Relaxed structures: Pnma Ni2Si(100) on Fm-3m Au(111)

2 cells of Ni2Si(100) on 7 of Au(111), with [011] along [2-31]; the film is strained by +4.0% and −4.8% in the plane and +0.5% along its normal. The learned potential PET-MAD placed the film on the substrate, for up to three pairs of terminations. DFT then relaxed up to 6 Å on each side of the interface, with the rest of the substrate held and the rest of the film rigid, and the same atoms of each slab alone.

The interface (35 Au, 40 Ni and 20 Si atoms), relaxed in r2SCAN+rVV10:
95
Lattice="-1.4537 7.5535 0 -5.8147 -5.0357 0 0 0 35.84" pbc="T T F"
Au -5.813 -3.36 6.632
Au -4.359 -0.842 6.632
Au -1.452 -0.842 6.632
Au -5.813 1.676 6.632
Au -2.906 1.676 6.632
Au -4.359 4.194 6.632
Au -1.452 4.194 6.632
Au -4.361 -2.522 9.06
Au -5.814 -0.004 9.06
Au -2.907 -0.004 9.06
Au -4.361 2.514 9.06
Au -1.454 2.514 9.06
Au -2.907 5.032 9.06
Au -1.453 7.55 9.06
Au -5.815 -1.679 11.431
Au -2.907 -1.679 11.431
Au -4.361 0.839 11.431
Au -1.454 0.839 11.431
Au -5.815 3.357 11.431
Au -2.907 3.357 11.431
Au -1.454 5.875 11.431
Au -5.829 1.6 13.72
Au -2.818 1.672 13.728
Au -4.382 4.277 13.722
Au -5.807 -3.361 13.85
Au -1.446 -0.826 13.819
Au -4.359 -0.832 13.934
Au -1.453 4.188 13.901
Au -4.311 2.538 15.856
Au -7.08 2.061 16.21
Au -3.321 5.192 16.224
Au -4.65 -2.853 16.319
Au -2.497 0.426 16.288
Au -5.262 -0.063 16.504
Au -1.559 3.082 16.506
Ni -3.47 -1.279 18.021
Ni -0.603 1.213 18.023
Ni -1.502 5.23 18.154
Ni -4.374 2.691 18.29
Si -4.331 -3.25 18.974
Ni -5.779 -1.581 19.024
Si -1.412 -0.75 18.953
Si -5.084 0.555 19.059
Ni -2.859 0.921 19.103
Si -2.174 3.073 19.075
Ni -6.529 2.225 19.573
Ni -3.617 4.744 19.583
Ni -3.763 -1.005 20.414
Ni -0.818 1.543 20.414
Ni -1.207 4.901 20.606
Ni -4.126 2.38 20.658
Ni -4.226 -3.366 21.321
Ni -1.32 -0.849 21.289
Si -5.681 -1.693 21.57
Si -2.767 0.816 21.574
Si -6.385 2.06 21.831
Si -3.476 4.579 21.837
Ni -4.951 0.398 22.166
Ni -2.041 2.917 22.163
Ni -3.38 -1.399 22.831
Ni -0.481 1.11 22.831
Ni -4.478 2.792 23.073
Ni -1.572 5.313 23.058
Ni -5.833 -1.52 23.899
Ni -2.926 0.997 23.899
Si -4.375 -3.195 24.05
Si -1.467 -0.677 24.05
Si -5.103 0.58 24.408
Si -2.196 3.098 24.408
Ni -6.561 2.259 24.564
Ni -3.654 4.777 24.564
Ni -3.712 -1.031 25.318
Ni -0.805 1.487 25.318
Ni -4.209 2.485 25.531
Ni -1.302 5.003 25.531
Ni -4.257 -3.333 26.401
Si -5.719 -1.647 26.436
Ni -1.35 -0.815 26.401
Si -2.812 0.871 26.436
Ni -4.998 0.458 26.849
Ni -2.091 2.976 26.849
Si -6.459 2.148 26.928
Si -3.552 4.666 26.928
Ni -3.509 -1.257 27.848
Ni -0.601 1.26 27.848
Ni -4.376 2.679 28.033
Ni -1.469 5.197 28.033
Ni -5.796 -1.556 28.743
Ni -2.889 0.962 28.743
Si -4.336 -3.24 28.872
Si -1.429 -0.722 28.872
Si -5.053 0.523 29.153
Si -2.145 3.04 29.153
Ni -6.514 2.212 29.251
Ni -3.606 4.729 29.251

The strained slab of Pnma Ni2Si(100) alone (40 Ni and 20 Si atoms), relaxed in r2SCAN+rVV10:
60
Lattice="-1.4537 7.5535 0 -5.8147 -5.0357 0 0 0 25.6" pbc="T T F"
Ni -3.555 -1.261 7.16
Ni -0.647 1.257 7.16
Ni -4.3 2.539 7.368
Ni -1.393 5.057 7.368
Si -4.285 -3.355 7.743
Si -1.378 -0.837 7.744
Si -5.021 0.433 7.971
Si -2.113 2.951 7.971
Ni -5.709 -1.709 8.296
Ni -2.802 0.809 8.296
Ni -6.506 2.147 8.509
Ni -3.599 4.665 8.509
Ni -3.741 -1.044 9.531
Ni -0.834 1.474 9.531
Ni -4.097 2.295 9.774
Ni -1.19 4.812 9.774
Ni -4.222 -3.425 10.152
Ni -1.314 -0.907 10.153
Si -5.647 -1.783 10.705
Si -2.74 0.734 10.705
Si -6.38 2.002 10.773
Si -3.473 4.519 10.773
Ni -4.953 0.351 11.291
Ni -2.045 2.868 11.291
Ni -3.353 -1.492 11.897
Ni -0.446 1.025 11.897
Ni -4.54 2.814 12.139
Ni -1.633 5.332 12.139
Ni -5.867 -1.536 12.998
Ni -2.959 0.982 12.998
Si -4.408 -3.211 13.148
Si -1.501 -0.693 13.148
Si -5.137 0.565 13.506
Si -2.23 3.083 13.506
Ni -6.594 2.244 13.663
Ni -3.687 4.761 13.663
Ni -3.746 -1.047 14.416
Ni -0.838 1.471 14.416
Ni -4.243 2.469 14.63
Ni -1.335 4.987 14.63
Ni -4.291 -3.349 15.5
Si -5.753 -1.662 15.535
Ni -1.383 -0.831 15.5
Si -2.845 0.856 15.535
Ni -5.032 0.443 15.947
Ni -2.125 2.96 15.947
Si -6.493 2.132 16.026
Si -3.586 4.65 16.026
Ni -3.542 -1.273 16.947
Ni -0.635 1.245 16.947
Ni -4.41 2.663 17.131
Ni -1.502 5.181 17.131
Ni -5.83 -1.571 17.841
Ni -2.922 0.946 17.841
Si -4.369 -3.255 17.971
Si -1.462 -0.738 17.971
Si -5.086 0.507 18.252
Ni -6.547 2.196 18.349
Si -2.179 3.025 18.252
Ni -3.64 4.714 18.349

The interface (35 Au, 40 Ni and 20 Si atoms), relaxed in r2SCAN+rVV10:
95
Lattice="-1.4537 7.5535 0 -5.8147 -5.0357 0 0 0 36" pbc="T T F"
Au -5.813 -3.36 6.511
Au -4.359 -0.842 6.511
Au -1.452 -0.842 6.511
Au -5.813 1.676 6.511
Au -2.906 1.676 6.511
Au -4.359 4.194 6.511
Au -1.452 4.194 6.511
Au -4.361 -2.522 8.939
Au -5.814 -0.004 8.939
Au -2.907 -0.004 8.939
Au -4.361 2.514 8.939
Au -1.454 2.514 8.939
Au -2.907 5.032 8.939
Au -1.453 7.55 8.939
Au -5.815 -1.679 11.31
Au -2.907 -1.679 11.31
Au -4.361 0.839 11.31
Au -1.454 0.839 11.31
Au -5.815 3.357 11.31
Au -2.907 3.357 11.31
Au -1.454 5.875 11.31
Au -5.805 -3.278 13.662
Au -4.269 -0.888 13.674
Au -1.436 -0.779 13.685
Au -5.856 1.639 13.652
Au -2.943 1.635 13.704
Au -4.312 4.145 13.692
Au -1.467 4.195 13.684
Au -5.657 -0.484 16.003
Au -0.129 0.44 16.033
Au -3.957 -2.638 16.112
Au -4.625 2.093 16.063
Au -1.853 2.607 16.089
Au -2.62 5.38 16.081
Au -2.837 -0.104 17.107
Ni -6.532 1.263 17.762
Ni -3.685 3.737 17.786
Si -0.594 0.391 18.54
Si -3.658 -2.268 18.598
Ni -5.043 -0.552 18.561
Ni -2.119 1.98 18.617
Si -1.452 4.135 18.569
Si -4.353 1.606 18.677
Ni -2.897 5.831 19.022
Ni -5.748 3.224 19.262
Ni -5.869 -2.503 19.845
Ni -2.99 0.006 19.895
Ni -6.312 0.847 20.165
Ni -3.33 3.452 20.184
Ni -0.55 0.174 20.848
Ni -3.484 -2.367 20.896
Si -4.923 -0.687 21.065
Si -2.006 1.837 21.065
Si -2.717 5.593 21.291
Si -5.635 3.077 21.494
Ni -4.189 1.409 21.645
Ni -1.28 3.928 21.663
Ni -2.618 -0.391 22.333
Ni -5.568 -2.887 22.353
Ni -6.635 1.259 22.598
Ni -3.688 3.804 22.608
Ni -5.071 -0.516 23.407
Ni -2.164 2.002 23.407
Si -3.613 -2.19 23.557
Si -0.706 0.328 23.557
Si -4.341 1.585 23.915
Si -1.434 4.103 23.915
Ni -5.796 3.264 24.063
Ni -2.888 5.782 24.063
Ni -5.858 -2.537 24.804
Ni -2.951 -0.019 24.804
Ni -6.329 0.944 25.068
Ni -3.422 3.461 25.068
Ni -3.475 -2.339 25.851
Si -4.932 -0.665 25.929
Ni -0.568 0.179 25.851
Si -2.025 1.853 25.929
Si -5.664 3.126 26.397
Si -2.757 5.644 26.397
Ni -4.216 1.445 26.458
Ni -1.309 3.963 26.458
Ni -5.601 -2.821 27.209
Ni -2.694 -0.303 27.209
Ni -6.592 1.259 27.587
Ni -3.685 3.777 27.587
Ni -5.056 -0.514 28.205
Ni -2.148 2.003 28.205
Si -4.346 1.605 28.769
Ni -5.789 3.271 28.757
Si -1.439 4.123 28.769
Ni -2.882 5.789 28.757
Si -3.639 -2.148 28.865
Si -0.732 0.37 28.865
Ni -5.87 -2.512 29.521
Ni -2.962 0.006 29.521

The strained slab of Pnma Ni2Si(100) alone (40 Ni and 20 Si atoms), relaxed in r2SCAN+rVV10:
60
Lattice="-1.4537 7.5535 0 -5.8147 -5.0357 0 0 0 25.6" pbc="T T F"
Ni -6.596 1.251 6.943
Ni -3.689 3.768 6.943
Si -4.369 1.616 7.543
Si -1.462 4.135 7.542
Si -3.616 -2.191 7.672
Ni -5.063 -0.521 7.738
Si -0.708 0.328 7.672
Ni -2.156 1.997 7.738
Ni -5.792 3.259 8.238
Ni -2.885 5.778 8.237
Ni -5.877 -2.516 8.89
Ni -2.97 0.001 8.89
Ni -6.309 0.915 9.285
Ni -3.4 3.434 9.285
Ni -3.484 -2.345 9.978
Ni -0.576 0.173 9.978
Si -4.931 -0.673 10.12
Si -2.024 1.845 10.12
Si -5.626 3.066 10.479
Si -2.718 5.584 10.478
Ni -4.184 1.401 10.718
Ni -1.276 3.919 10.719
Ni -5.549 -2.899 11.416
Ni -2.642 -0.381 11.415
Ni -6.609 1.264 11.694
Ni -3.702 3.782 11.694
Ni -5.065 -0.526 12.478
Ni -2.158 1.991 12.478
Si -3.607 -2.201 12.628
Si -0.699 0.317 12.628
Si -4.335 1.574 12.987
Si -1.428 4.092 12.987
Ni -5.789 3.253 13.134
Ni -2.882 5.771 13.134
Ni -5.852 -2.548 13.876
Ni -2.944 -0.03 13.876
Ni -6.323 0.933 14.14
Ni -3.416 3.45 14.14
Ni -3.469 -2.35 14.922
Ni -0.562 0.168 14.922
Si -4.926 -0.676 15.001
Si -2.018 1.842 15.001
Ni -4.21 1.434 15.53
Si -5.658 3.115 15.469
Ni -1.302 3.952 15.53
Si -2.751 5.633 15.469
Ni -5.595 -2.832 16.28
Ni -2.688 -0.314 16.28
Ni -6.586 1.249 16.659
Ni -3.679 3.766 16.659
Ni -5.05 -0.525 17.277
Ni -2.142 1.993 17.277
Si -4.34 1.594 17.841
Ni -5.783 3.261 17.829
Si -1.433 4.112 17.841
Ni -2.876 5.779 17.829
Si -3.633 -2.159 17.936
Si -0.726 0.359 17.936
Ni -5.864 -2.523 18.592
Ni -2.956 -0.005 18.592

The interface (35 Au, 40 Ni and 20 Si atoms), relaxed in r2SCAN+rVV10:
95
Lattice="-1.4537 7.5535 0 -5.8147 -5.0357 0 0 0 35.84" pbc="T T F"
Au -5.813 -3.36 6.55
Au -4.359 -0.842 6.55
Au -1.452 -0.842 6.55
Au -5.813 1.676 6.55
Au -2.906 1.676 6.55
Au -4.359 4.194 6.55
Au -1.452 4.194 6.55
Au -4.361 -2.522 8.978
Au -5.814 -0.004 8.978
Au -2.907 -0.004 8.978
Au -4.361 2.514 8.978
Au -1.454 2.514 8.978
Au -2.907 5.032 8.978
Au -1.453 7.55 8.978
Au -5.815 -1.679 11.349
Au -2.907 -1.679 11.349
Au -4.361 0.839 11.349
Au -1.454 0.839 11.349
Au -5.815 3.357 11.349
Au -2.907 3.357 11.349
Au -1.454 5.875 11.349
Au -1.434 -0.808 13.65
Au -5.804 -3.272 13.749
Au -5.766 1.67 13.674
Au -2.848 1.735 13.725
Au -4.378 4.208 13.692
Au -4.323 -0.811 13.767
Au -1.421 4.195 13.753
Au -7.229 2.537 15.928
Au -2.892 5.098 15.963
Au -5.762 0.033 16.138
Au -2.803 0.15 16.065
Au -4.3 2.575 16.065
Au -4.399 -2.483 16.188
Au -1.443 2.676 16.807
Ni -2.707 -1.492 18.089
Si -5.638 1.771 18.076
Ni -5.538 -3.991 18.249
Si -2.724 4.367 18.302
Si -1.951 0.601 18.453
Si -4.86 -1.878 18.61
Ni -3.469 2.254 18.616
Ni -6.357 -0.251 18.742
Ni -2.037 6.581 19.448
Ni -4.85 4.074 19.489
Ni -3.957 0.006 19.665
Ni -1.111 2.509 19.699
Ni -5.48 1.788 20.412
Si -5.481 -4.098 20.618
Si -2.576 -1.561 20.576
Ni -2.544 4.341 20.58
Si -3.293 2.205 20.909
Si -6.168 -0.307 21.019
Ni -4.74 -2.012 21.156
Ni -1.849 0.518 21.158
Ni -4.645 3.767 21.945
Ni -1.713 6.345 21.94
Ni -4.233 0.394 22.165
Ni -1.33 2.877 22.182
Ni -5.581 -3.915 22.931
Ni -2.679 -1.399 22.896
Si -5.594 1.964 23.11
Si -2.688 4.484 23.104
Si -4.862 -1.822 23.476
Si -1.955 0.696 23.476
Ni -6.316 -0.143 23.623
Ni -3.408 2.375 23.623
Ni -4.903 4.144 24.406
Ni -1.996 6.662 24.406
Ni -3.893 0 24.629
Ni -0.985 2.518 24.629
Ni -5.419 1.784 25.373
Ni -2.511 4.302 25.373
Si -5.417 -4.091 25.625
Si -2.51 -1.573 25.625
Si -6.131 -0.333 25.901
Si -3.224 2.185 25.901
Ni -4.678 -2.01 26.222
Ni -1.771 0.508 26.222
Ni -4.591 3.764 26.821
Ni -1.683 6.281 26.821
Ni -4.145 0.31 27.016
Ni -1.237 2.828 27.016
Ni -5.486 -4.013 27.935
Ni -2.579 -1.495 27.935
Ni -6.189 -0.265 28.267
Ni -3.282 2.253 28.267
Si -5.483 1.855 28.539
Si -2.575 4.373 28.539
Si -4.744 -1.934 28.614
Si -1.837 0.584 28.614
Ni -4.779 3.982 29.191
Ni -1.872 6.5 29.191
Ni -3.978 0.119 29.344
Ni -1.07 2.637 29.344

The strained slab of Pnma Ni2Si(100) alone (40 Ni and 20 Si atoms), relaxed in r2SCAN+rVV10:
60
Lattice="-1.4537 7.5535 0 -5.8147 -5.0357 0 0 0 25.6" pbc="T T F"
Ni -5.506 -3.959 7.276
Ni -2.598 -1.442 7.276
Si -5.489 1.901 7.34
Si -2.581 4.419 7.34
Si -4.793 -1.845 7.65
Ni -6.241 -0.166 7.638
Ni -3.334 2.351 7.64
Si -1.885 0.672 7.65
Ni -4.818 4.058 8.403
Ni -1.91 6.575 8.403
Ni -3.974 0.148 8.596
Ni -1.067 2.667 8.596
Si -5.473 -4.003 9.599
Si -2.565 -1.485 9.599
Ni -5.473 1.871 9.621
Ni -2.566 4.388 9.622
Si -6.171 -0.258 9.962
Si -3.264 2.26 9.964
Ni -4.715 -1.943 10.108
Ni -1.807 0.574 10.108
Ni -4.646 3.855 10.943
Ni -1.738 6.372 10.943
Ni -4.196 0.399 11.153
Ni -1.288 2.917 11.153
Ni -5.562 -3.889 11.919
Ni -2.655 -1.371 11.919
Si -5.57 1.988 12.11
Si -2.662 4.506 12.11
Si -4.84 -1.795 12.471
Si -1.932 0.723 12.471
Ni -6.293 -0.116 12.618
Ni -3.386 2.402 12.618
Ni -4.88 4.172 13.402
Ni -1.973 6.69 13.402
Ni -3.87 0.027 13.625
Ni -0.962 2.545 13.625
Ni -5.396 1.812 14.369
Ni -2.489 4.33 14.369
Si -5.394 -4.064 14.62
Si -2.487 -1.546 14.62
Si -6.109 -0.306 14.896
Si -3.201 2.212 14.896
Ni -4.656 -1.982 15.217
Ni -1.748 0.535 15.217
Ni -4.568 3.791 15.816
Ni -1.661 6.309 15.816
Ni -4.122 0.337 16.011
Ni -1.214 2.855 16.011
Ni -5.463 -3.985 16.931
Ni -2.556 -1.468 16.931
Ni -6.167 -0.238 17.263
Ni -3.259 2.28 17.263
Si -5.46 1.883 17.535
Si -2.552 4.401 17.535
Si -4.721 -1.906 17.61
Si -1.814 0.612 17.61
Ni -4.757 4.01 18.186
Ni -1.849 6.527 18.186
Ni -3.955 0.146 18.34
Ni -1.047 2.664 18.34
